Relaxed point defects in CdSiCuLiSe4 (I-4)

Each is one defect in a periodic cell, named by the atoms that it adds and removes. Nearby atoms may have rearranged, and its site needn't be the most stable one. Unless it was free, the lattice is the bulk crystal's, which may come from another functional.

One Se vacancy (Cd6Cu6Li6Se23Si6, charge +2), relaxed in r2SCAN+rVV10:
47
Lattice="2.868 -8.6041 -5.5179 2.868 8.6041 -5.5179 8.6041 -2.868 5.5179" pbc="T T T"
Cu 5.757 -2.857 -8.307
Li 8.576 0.012 -8.193
Cu 5.348 3.116 -7.823
Se 4.464 -4.397 -6.951
Se 4.486 1.169 -6.975
Se 6.987 -1.343 -6.909
Si 6.118 -5.38 -5.89
Cd 8.735 -2.773 -5.519
Cd 2.882 -2.73 -5.476
Si 5.774 -0.01 -5.493
Si 5.731 5.748 -5.469
Cd 8.636 2.887 -5.422
Se 7.078 -4.507 -4.1
Se 4.481 -1.231 -4.055
Se 10.21 -1.173 -4.053
Se 7.051 1.248 -4.09
Se 4.403 4.471 -4.124
Se 12.692 -4.565 -4.046
Cu 2.834 0.001 -2.865
Cu 8.631 -5.777 -2.783
Li 5.719 -2.89 -2.763
Li 11.397 -2.895 -2.78
Li 5.718 2.841 -2.769
Cu 8.597 0.027 -2.73
Cu 8.604 5.744 -2.721
Se 7.373 -1.601 -1.46
Se 9.849 -9.845 -1.443
Se 7.359 -7.259 -1.386
Se 4.133 -4.156 -1.352
Se 9.821 -4.203 -1.429
Se 1.672 -1.522 -1.408
Se 4.075 1.452 -1.383
Se 9.858 1.589 -1.436
Se 7.351 4.149 -1.403
Cd 11.047 5.346 -0.382
Cd 11.505 -0.017 -0.106
Si 8.62 -8.57 0.018
Si 8.604 -2.877 -0.018
Cd 5.806 -0.124 0.045
Si 8.565 2.796 0.003
Se 9.939 -1.608 1.338
Se 10.036 -7.369 1.372
Se 7.281 1.556 1.419
Se 7.326 -4.078 1.461
Se 4.139 -1.598 1.472
Li 8.686 -5.765 2.712
Li 8.652 -0.052 2.699

One Se vacancy (Cd6Cu6Li6Se23Si6, charge -2), relaxed in r2SCAN+rVV10:
47
Lattice="2.868 -8.6041 -5.5179 2.868 8.6041 -5.5179 8.6041 -2.868 5.5179" pbc="T T T"
Cu 5.541 2.689 -8.332
Cu 5.687 -2.891 -8.221
Se 6.994 -1.21 -7.028
Se 4.622 -4.603 -6.868
Se 4.352 1.257 -6.81
Cd 2.997 -3.001 -5.587
Cd 8.611 -2.814 -5.627
Si 5.725 -0.045 -5.523
Cd 2.799 2.87 -5.388
Si 5.831 -6.05 -5.32
Cd 3.048 -7.734 -4.676
Se 12.827 -4.518 -4.171
Se 7.175 -4.441 -4.177
Se 10.168 -1.224 -4.158
Se 4.473 -1.336 -4.096
Se 7.063 1.209 -4.133
Se 4.441 4.494 -4.088
Li 5.42 -8.146 -3.241
Cu 8.642 -5.712 -2.794
Li 5.781 -2.997 -2.756
Li 11.474 -2.933 -2.848
Cu 8.619 -0.024 -2.761
Li 5.815 2.889 -2.808
Cu 2.931 -0.106 -2.702
Se 7.3 -7.294 -1.537
Se 3.995 -4.269 -1.506
Se 4.253 1.539 -1.539
Se 9.867 -9.919 -1.356
Se 9.909 -4.233 -1.373
Se 7.398 -1.625 -1.421
Se 9.859 1.525 -1.405
Se 7.42 4.17 -1.438
Se 1.55 -1.407 -1.228
Si 8.568 -8.578 -0.094
Cd 5.705 -5.75 -0.084
Si 2.807 -2.849 -0.056
Cd 5.714 -0.05 -0.06
Si 8.63 -2.927 0.007
Si 8.624 2.856 0.029
Se 9.861 -7.328 1.373
Se 7.238 -4.128 1.38
Se 4.101 -1.599 1.404
Se 7.29 1.562 1.383
Se 9.901 -1.719 1.486
Cu 5.738 -2.778 2.735
Li 8.616 0 2.807
Li 8.636 -5.638 2.852

One Se vacancy (Cd6Cu6Li6Se23Si6, charge -1, atomic moments summing to 0.6 μB), relaxed in r2SCAN+rVV10:
47
Lattice="2.868 -8.6041 -5.5179 2.868 8.6041 -5.5179 8.6041 -2.868 5.5179" pbc="T T T"
Cu 5.697 -2.809 -8.381
Cu 5.53 2.805 -8.195
Se 4.522 -4.455 -7.074
Se 6.976 -1.334 -6.936
Se 4.394 1.213 -6.877
Si 5.609 -5.906 -5.588
Cd 8.586 -2.942 -5.507
Si 5.722 -0.063 -5.509
Cd 8.6 2.838 -5.545
Cd 3.409 -7.491 -4.751
Se 12.874 -4.411 -4.272
Se 6.955 -4.59 -4.175
Se 4.407 -1.325 -4.119
Se 10.157 -1.253 -4.118
Se 7.038 1.201 -4.117
Se 4.457 4.489 -4.105
Li 5.572 -8.532 -2.879
Li 11.473 -2.976 -2.859
Cu 8.559 -5.761 -2.835
Li 5.733 -2.954 -2.78
Cu 8.609 -0.018 -2.752
Li 5.774 2.874 -2.78
Cu 2.865 -0.109 -2.724
Se 7.339 -7.347 -1.465
Se 9.818 -4.227 -1.453
Se 4.151 1.538 -1.52
Se 4.051 -4.23 -1.447
Se 7.351 -1.604 -1.432
Se 9.865 1.546 -1.434
Se 7.39 4.174 -1.437
Se 9.974 -9.971 -1.254
Se 1.573 -1.38 -1.163
Cd 11.523 -5.797 -0.135
Si 8.609 -8.643 -0.037
Si 8.602 -2.91 -0.021
Si 2.851 -2.826 -0.012
Cd 5.714 0.002 -0.045
Si 8.66 2.896 0.004
Cd 11.435 0.005 0.057
Se 9.922 -7.347 1.382
Se 7.282 -4.136 1.399
Se 9.906 -1.698 1.421
Se 4.199 -1.619 1.443
Se 7.301 1.62 1.362
Li 8.544 -0.037 2.728
Cu 5.816 -2.817 2.822
Li 8.698 -5.629 2.879

One Se vacancy (Cd6Cu6Li6Se23Si6, charge +1, atomic moments summing to 0.5 μB), loosely relaxed in r2SCAN+rVV10:
47
Lattice="2.868 -8.6041 -5.5179 2.868 8.6041 -5.5179 8.6041 -2.868 5.5179" pbc="T T T"
Cu 5.785 -2.806 -8.282
Cu 5.343 3.12 -7.853
Se 4.567 -4.434 -6.977
Se 4.469 1.188 -6.96
Se 7.027 -1.276 -6.937
Si 5.789 -5.756 -5.557
Cd 2.968 -2.859 -5.576
Cd 8.636 -2.858 -5.514
Si 5.771 -0.012 -5.496
Si 11.465 0.016 -5.502
Si 5.733 5.763 -5.479
Cd 8.632 2.877 -5.442
Se 12.705 -4.558 -4.053
Se 7.06 -4.514 -4.106
Se 4.478 -1.268 -4.097
Se 10.175 -1.212 -4.09
Se 7.041 1.256 -4.083
Se 4.402 4.504 -4.129
Li 5.669 -8.475 -2.81
Cu 8.605 -5.738 -2.778
Li 5.766 -2.904 -2.768
Li 11.385 -2.899 -2.778
Cu 2.941 0.033 -2.813
Li 5.741 2.916 -2.778
Cu 8.602 0.02 -2.742
Se 9.869 -9.822 -1.446
Se 7.358 -7.269 -1.397
Se 4.13 -4.154 -1.363
Se 9.849 -4.222 -1.393
Se 7.398 -1.601 -1.434
Se 1.684 -1.505 -1.421
Se 4.174 1.533 -1.437
Se 9.86 1.578 -1.425
Se 7.384 4.178 -1.407
Cd 11.068 5.37 -0.379
Cd 11.485 -0.026 -0.053
Si 8.632 -2.885 0.002
Cd 5.755 -0.074 -0.033
Si 8.559 2.801 0.005
Se 9.998 -7.358 1.365
Se 9.945 -1.632 1.398
Se 7.263 1.57 1.407
Se 7.316 -4.084 1.457
Se 4.142 -1.584 1.464
Li 8.679 -5.753 2.727
Li 8.679 0.023 2.717
Cu 5.759 -2.83 2.794

One Se vacancy (Cd12Cu12Li12Se47Si12), loosely relaxed in r2SCAN+rVV10:
95
Lattice="-8.6041 -8.6041 -5.5179 8.6041 -8.6041 -5.5179 5.7361 -5.7361 11.0358" pbc="T T T"
Cu -0.363 -14.12 -7.875
Se 1.266 -12.769 -6.867
Se -4.488 -12.708 -6.924
Si 0.016 -17.22 -5.486
Cd -2.883 -14.316 -5.535
Si -5.73 -11.412 -5.491
Si 0.005 -11.437 -5.475
Si 5.83 -11.398 -5.513
Cd 2.914 -8.587 -5.504
Cd 2.947 -14.299 -5.432
Se 7.226 -10.1 -4.279
Se 4.404 -18.433 -4.121
Se 1.304 -15.949 -4.086
Se -1.321 -12.686 -4.089
Se 4.52 -12.645 -4.078
Se -4.437 -10.159 -4.065
Se 1.329 -10.214 -4.076
Se -1.307 -6.961 -4.089
Se 4.466 -6.946 -4.061
Li 5.762 -8.718 -2.871
Cu 2.895 -11.474 -2.754
Cu 8.56 -11.435 -2.823
Cu -2.907 -5.705 -2.798
Cu 2.868 -17.194 -2.746
Li -0.009 -14.318 -2.74
Li 5.77 -14.321 -2.75
Cu -2.879 -11.436 -2.741
Li -5.768 -8.55 -2.713
Li 0.011 -8.58 -2.737
Cu 2.894 -5.693 -2.739
Se -1.64 -4.167 -1.456
Se 1.682 -18.798 -1.401
Se 4.129 -15.635 -1.425
Se -4.098 -13.049 -1.432
Se 1.649 -13.031 -1.408
Se 7.418 -13.027 -1.415
Se -1.612 -9.906 -1.399
Se 4.133 -9.908 -1.414
Se 9.832 -9.9 -1.426
Se 7.303 -7.396 -1.409
Se -4.099 -7.28 -1.395
Se 1.658 -7.276 -1.412
Cd 5.824 -17.197 -0.083
Si 2.925 -20.094 0.023
Si 2.885 -14.347 0.004
Si 8.645 -14.336 0.018
Cd -0.002 -11.496 0.03
Cd 5.763 -11.483 -0.009
Si -2.86 -8.608 0.007
Si 2.895 -8.593 -0.008
Cd 0.01 -5.693 -0.017
Se 4.262 -18.815 1.389
Se 1.579 -15.599 1.404
Se 7.317 -15.569 1.418
Se -1.579 -13.143 1.425
Se 4.194 -13.107 1.418
Se 9.959 -13.101 1.438
Se 7.321 -9.863 1.444
Se 1.583 -9.833 1.399
Se -1.552 -7.354 1.408
Se 4.197 -7.364 1.421
Se 1.595 -4.091 1.433
Li 8.61 -17.229 2.75
Li -2.931 -11.484 2.715
Li 2.907 -11.445 2.737
Cu 0.019 -8.595 2.743
Li 2.92 -17.186 2.763
Cu 0.01 -14.384 2.773
Cu 5.774 -14.321 2.769
Cu 11.542 -14.333 2.804
Li 8.639 -11.485 2.783
Cu 5.738 -8.62 2.773
Li 2.862 -5.766 2.776
Se 1.263 -12.768 4.031
Se -1.236 -10.212 4.013
Se 4.524 -15.877 4.123
Se 10.246 -15.904 4.092
Se 6.993 -12.759 4.136
Se 4.492 -10.158 4.143
Se 6.983 -7.051 4.102
Se -1.278 -15.785 4.241
Se 12.811 -12.839 4.221
Se 1.26 -7.092 4.157
Cd 2.863 -14.301 5.491
Si -0.22 -11.718 5.464
Si 5.748 -11.453 5.55
Cd 8.62 -8.629 5.502
Si 5.717 -5.77 5.516
Cd 2.873 -2.876 5.483
Cd -2.185 -13.589 5.625
Cd 2.753 -8.768 5.628
Se 1.07 -10.44 6.941
Se 4.394 -7.018 6.91
Se 7.044 -10.2 6.968
Li 5.76 -8.523 8.344

One Se vacancy (Cd6Cu6Li6Se23Si6, charge +2), relaxed in HSE06:
47
Lattice="2.868 -8.6041 -5.5179 2.868 8.6041 -5.5179 8.6041 -2.868 5.5179" pbc="T T T"
Cu 5.761 -2.873 -8.32
Li 8.583 -0.009 -8.164
Cu 5.375 3.113 -7.838
Se 4.484 1.16 -6.97
Se 4.456 -4.423 -6.939
Se 6.98 -1.339 -6.899
Si 6.142 -5.351 -5.904
Cd 8.737 -2.77 -5.537
Cd 2.872 -2.725 -5.47
Si 5.78 -0.003 -5.5
Si 5.723 5.753 -5.468
Cd 8.638 2.886 -5.427
Se 12.676 -4.573 -4.053
Se 7.058 -4.485 -4.106
Se 4.5 -1.228 -4.072
Se 10.219 -1.188 -4.063
Se 7.042 1.252 -4.097
Se 4.426 4.458 -4.134
Cu 2.847 0.014 -2.863
Cu 8.631 -5.768 -2.778
Li 5.71 -2.88 -2.76
Li 11.405 -2.896 -2.785
Li 5.727 2.841 -2.776
Cu 8.592 0.013 -2.731
Cu 8.589 5.746 -2.735
Se 9.855 -9.838 -1.443
Se 7.368 -7.288 -1.374
Se 9.822 -4.174 -1.428
Se 7.368 -1.626 -1.448
Se 1.666 -1.533 -1.404
Se 4.09 1.48 -1.366
Se 9.854 1.604 -1.432
Se 7.344 4.131 -1.398
Se 4.139 -4.126 -1.335
Cd 11.048 5.348 -0.362
Cd 11.496 -0.018 -0.099
Si 8.622 -8.586 0.02
Si 8.6 -2.882 -0.009
Si 8.562 2.798 -0.001
Cd 5.817 -0.129 0.061
Se 9.92 -1.607 1.337
Se 10.008 -7.363 1.368
Se 7.292 1.559 1.411
Se 7.336 -4.086 1.459
Se 4.114 -1.585 1.462
Li 8.679 -5.762 2.718
Li 8.642 -0.05 2.691

One Se vacancy (Cd6Cu6Li6Se23Si6, charge +1, atomic moments summing to 0.5 μB), loosely relaxed in HSE06:
47
Lattice="2.868 -8.6041 -5.5179 2.868 8.6041 -5.5179 8.6041 -2.868 5.5179" pbc="T T T"
Cu 5.782 -2.826 -8.298
Cu 5.358 3.123 -7.86
Se 4.557 -4.454 -6.966
Se 7.02 -1.271 -6.936
Se 4.469 1.18 -6.949
Si 5.818 -5.73 -5.57
Cd 2.964 -2.856 -5.565
Cd 8.628 -2.859 -5.524
Si 5.776 -0.014 -5.503
Si 11.471 0.002 -5.499
Si 5.727 5.761 -5.471
Cd 8.636 2.874 -5.448
Se 12.687 -4.561 -4.063
Se 7.05 -4.49 -4.115
Se 4.487 -1.258 -4.106
Se 10.188 -1.23 -4.104
Se 7.03 1.255 -4.093
Se 4.419 4.485 -4.137
Li 5.685 -8.501 -2.779
Cu 8.612 -5.718 -2.771
Li 5.759 -2.892 -2.773
Li 11.397 -2.896 -2.78
Cu 2.924 0.047 -2.812
Li 5.746 2.908 -2.778
Cu 8.602 0.002 -2.745
Se 9.872 -9.821 -1.446
Se 7.374 -7.296 -1.39
Se 9.86 -4.193 -1.386
Se 4.135 -4.119 -1.354
Se 7.387 -1.623 -1.421
Se 1.679 -1.526 -1.412
Se 4.181 1.553 -1.43
Se 9.86 1.592 -1.419
Se 7.378 4.156 -1.399
Cd 11.073 5.372 -0.355
Si 8.632 -2.883 0.007
Cd 5.761 -0.065 -0.025
Cd 11.478 -0.028 -0.046
Si 8.561 2.801 0.002
Se 9.972 -7.351 1.359
Se 7.331 -4.089 1.448
Se 4.127 -1.569 1.446
Se 9.919 -1.618 1.396
Se 7.275 1.575 1.402
Li 8.671 -5.751 2.73
Li 8.668 0.027 2.718
Cu 5.74 -2.834 2.776

One Se vacancy (Cd6Cu6Li6Se23Si6), loosely relaxed in HSE06:
47
Lattice="2.868 -8.6041 -5.5179 2.868 8.6041 -5.5179 8.6041 -2.868 5.5179" pbc="T T T"
Cu 5.69 -2.857 -8.35
Li 8.58 -0.026 -8.173
Cu 5.339 3.112 -7.857
Se 4.464 -4.502 -7.051
Se 6.973 -1.362 -6.895
Se 4.438 1.172 -6.939
Si 5.524 -5.976 -5.616
Cd 3.551 -7.86 -5.465
Cd 8.519 -3.041 -5.471
Si 5.727 -0.062 -5.506
Si 11.475 -0.051 -5.484
Cd 8.63 2.838 -5.464
Cd 2.878 2.874 -5.529
Se 12.922 -4.384 -4.273
Se 6.805 -4.705 -4.141
Se 4.415 -1.327 -4.148
Se 10.152 -1.311 -4.125
Se 7.013 1.207 -4.12
Se 4.477 4.491 -4.113
Li 11.464 -3.007 -2.862
Cu 8.558 -5.736 -2.835
Li 5.719 -2.934 -2.795
Cu 2.874 -0.049 -2.776
Cu 8.607 -0.042 -2.767
Li 5.77 2.881 -2.775
Se 4.131 1.563 -1.503
Se 7.379 -7.333 -1.377
Se 9.811 -4.206 -1.434
Se 7.333 -1.615 -1.428
Se 9.864 1.56 -1.44
Se 7.378 4.175 -1.422
Se 9.935 -9.925 -1.301
Se 4.123 -4.143 -1.334
Se 1.61 -1.468 -1.271
Cd 11.497 -5.8 -0.117
Cd 5.764 0.058 -0.062
Si 8.598 -2.888 -0.023
Si 8.698 2.933 -0.021
Si 2.882 -2.801 0.052
Se 7.338 1.688 1.344
Se 9.903 -7.339 1.403
Se 7.302 -4.1 1.411
Se 9.901 -1.643 1.375
Se 4.19 -1.531 1.432
Li 8.519 -0.013 2.661
Li 8.637 -5.659 2.826
Cu 5.764 -2.809 2.801

One Se vacancy (Cd6Cu6Li6Se23Si6, charge -1, atomic moments summing to 0.5 μB), loosely relaxed in HSE06:
47
Lattice="2.868 -8.6041 -5.5179 2.868 8.6041 -5.5179 8.6041 -2.868 5.5179" pbc="T T T"
Cu 5.71 -2.815 -8.392
Cu 5.545 2.795 -8.194
Se 4.529 -4.473 -7.066
Se 6.97 -1.311 -6.929
Se 4.395 1.188 -6.873
Si 5.609 -5.902 -5.582
Cd 8.578 -2.951 -5.514
Si 5.721 -0.059 -5.503
Si 11.47 -0.027 -5.54
Cd 3.435 -7.501 -4.797
Se 12.864 -4.406 -4.28
Se 6.939 -4.589 -4.181
Se 4.419 -1.32 -4.124
Se 10.169 -1.274 -4.137
Se 7.025 1.207 -4.123
Se 4.48 4.485 -4.116
Li 5.58 -8.538 -2.862
Li 11.477 -2.977 -2.867
Cu 8.576 -5.742 -2.83
Li 5.729 -2.953 -2.788
Cu 8.61 -0.036 -2.762
Li 5.775 2.874 -2.784
Cu 2.852 -0.1 -2.709
Se 7.347 -7.36 -1.461
Se 4.147 1.57 -1.512
Se 4.062 -4.207 -1.44
Se 9.829 -4.193 -1.439
Se 7.348 -1.631 -1.427
Se 9.852 1.569 -1.43
Se 7.39 4.144 -1.425
Se 9.953 -9.94 -1.246
Se 1.569 -1.409 -1.144
Cd 11.522 -5.803 -0.123
Cd 5.73 -5.766 -0.033
Si 8.599 -2.908 -0.011
Si 2.861 -2.833 -0.013
Cd 5.717 0.007 -0.046
Cd 11.433 0.016 0.05
Si 8.657 2.891 0.02
Se 9.907 -7.348 1.381
Se 7.297 -4.15 1.392
Se 9.884 -1.68 1.419
Se 4.173 -1.605 1.429
Se 7.307 1.607 1.355
Li 8.538 -0.031 2.737
Cu 5.802 -2.823 2.812
Li 8.694 -5.632 2.887

One Se vacancy (Cd6Cu6Li6Se23Si6, charge -2), loosely relaxed in HSE06:
47
Lattice="2.868 -8.6041 -5.5179 2.868 8.6041 -5.5179 8.6041 -2.868 5.5179" pbc="T T T"
Cu 5.538 2.695 -8.322
Cu 5.684 -2.909 -8.215
Se 6.992 -1.187 -7.04
Se 4.625 -4.636 -6.85
Se 4.361 1.22 -6.8
Cd 3.001 -3.01 -5.585
Cd 8.607 -2.813 -5.628
Si 5.736 -0.058 -5.517
Si 5.839 -6.052 -5.314
Cd 3.05 -7.755 -4.684
Se 12.814 -4.526 -4.173
Se 7.155 -4.437 -4.19
Se 10.189 -1.234 -4.179
Se 4.476 -1.332 -4.103
Se 7.052 1.213 -4.142
Se 4.46 4.497 -4.096
Li 5.426 -8.149 -3.246
Li 11.482 -2.934 -2.856
Cu 8.635 -5.691 -2.79
Li 5.779 -2.991 -2.772
Cu 8.619 -0.045 -2.772
Li 5.817 2.89 -2.817
Cu 2.917 -0.086 -2.691
Se 7.296 -7.314 -1.536
Se 4.005 -4.231 -1.499
Se 4.258 1.572 -1.53
Se 9.856 -9.884 -1.351
Se 9.92 -4.207 -1.367
Se 7.395 -1.656 -1.412
Se 9.844 1.547 -1.4
Se 7.415 4.145 -1.431
Se 1.556 -1.446 -1.219
Si 8.565 -8.563 -0.09
Cd 5.705 -5.748 -0.093
Cd 5.72 -0.042 -0.061
Si 2.825 -2.853 -0.048
Si 8.639 -2.927 0.012
Si 8.614 2.852 0.041
Cd 11.403 0.009 0.127
Se 9.843 -7.32 1.362
Se 7.26 -4.137 1.371
Se 4.085 -1.585 1.399
Se 7.294 1.557 1.383
Se 9.872 -1.697 1.488
Cu 5.739 -2.783 2.738
Li 8.609 0.011 2.819
Li 8.631 -5.644 2.855
